Relaxed crystal structures

YThCu4 (Imm2), relaxed in r2SCAN:
{"group": "Imm2", "cell": {"a": 4.273, "b": 7.005, "c": 7.398}, "sites": [["Y", "2a", 0, 0, 0], ["Th", "2b", 0, 0.5, 0.0561], ["Cu", "4d", 0, 0.2139, 0.3594], ["Cu", "4d", 0, 0.2874, 0.6912]]}

YTh3 (R-3m), relaxed in r2SCAN:
{"group": "R-3m", "cell": {"a": 3.585, "c": 34.845}, "sites": [["Y", "3a", 0, 0, 0], ["Th", "3b", 0, 0, 0.5], ["Th", "6c", 0, 0, 0.2488]]}

YTh3 (R-3m), relaxed in PBEsol:
{"group": "R-3m", "cell": {"a": 3.512, "c": 34.172}, "sites": [["Y", "3a", 0, 0, 0], ["Th", "3b", 0, 0, 0.5], ["Th", "6c", 0, 0, 0.2489]]}

YTh2C (P-3m1), relaxed in r2SCAN:
{"group": "P-3m1", "cell": {"a": 3.68, "c": 9.384}, "sites": [["C", "1a", 0, 0, 0], ["Th", "2d", "1/3", "2/3", 0.1562], ["Y", "1b", 0, 0, 0.5]]}

YTh2C (P-3m1), no spin, relaxed in r2SCAN:
{"group": "P-3m1", "cell": {"a": 3.662, "c": 9.401}, "sites": [["C", "1a", 0, 0, 0], ["Th", "2d", "1/3", "2/3", 0.1563], ["Y", "1b", 0, 0, 0.5]]}

YTh5C4 (P-3m1), no spin, relaxed in r2SCAN:
{"group": "P-3m1", "cell": {"a": 3.767, "c": 18.745}, "sites": [["Y", "1b", 0, 0, 0.5], ["Th", "1a", 0, 0, 0], ["Th", "2d", "1/3", "2/3", 0.1633], ["Th", "2d", "2/3", "1/3", 0.325], ["C", "2d", "2/3", "1/3", 0.086], ["C", "2c", 0, 0, 0.2583]]}

YTh3 (P-6m2), relaxed in PBEsol:
{"group": "P-6m2", "cell": {"a": 3.524, "c": 11.351}, "sites": [["Y", "1a", 0, 0, 0], ["Th", "2h", "1/3", "2/3", 0.2517], ["Th", "1f", "2/3", "1/3", 0.5]]}

YTh7C (R3m), relaxed in r2SCAN:
{"group": "R3m", "cell": {"a": 3.605, "c": 71.519}, "sites": [["Y", "3a", 0, 0, 0], ["C", "3a", 0, 0, 0.067], ["Th", "3a", 0, 0, 0.1314], ["Th", "3a", 0, 0, 0.2532], ["Th", "3a", 0, 0, 0.3802], ["Th", "3a", 0, 0, 0.5051], ["Th", "3a", 0, 0, 0.6266], ["Th", "3a", 0, 0, 0.7553], ["Th", "3a", 0, 0, 0.8791]]}

YTh6C (R3m), relaxed in r2SCAN:
{"group": "R3m", "cell": {"a": 3.611, "c": 62.812}, "sites": [["Y", "3a", 0, 0, 0], ["C", "3a", 0, 0, 0.0761], ["Th", "3a", 0, 0, 0.1494], ["Th", "3a", 0, 0, 0.2876], ["Th", "3a", 0, 0, 0.4341], ["Th", "3a", 0, 0, 0.5754], ["Th", "3a", 0, 0, 0.7199], ["Th", "3a", 0, 0, 0.8622]]}

YThPb6 (Fm-3m), relaxed in r2SCAN:
{"group": "Fm-3m", "cell": {"a": 9.769}, "sites": [["Y", "4a", 0, 0, 0], ["Th", "4b", 0.5, 0.5, 0.5], ["Pb", "24d", 0, 0.25, 0.25]]}
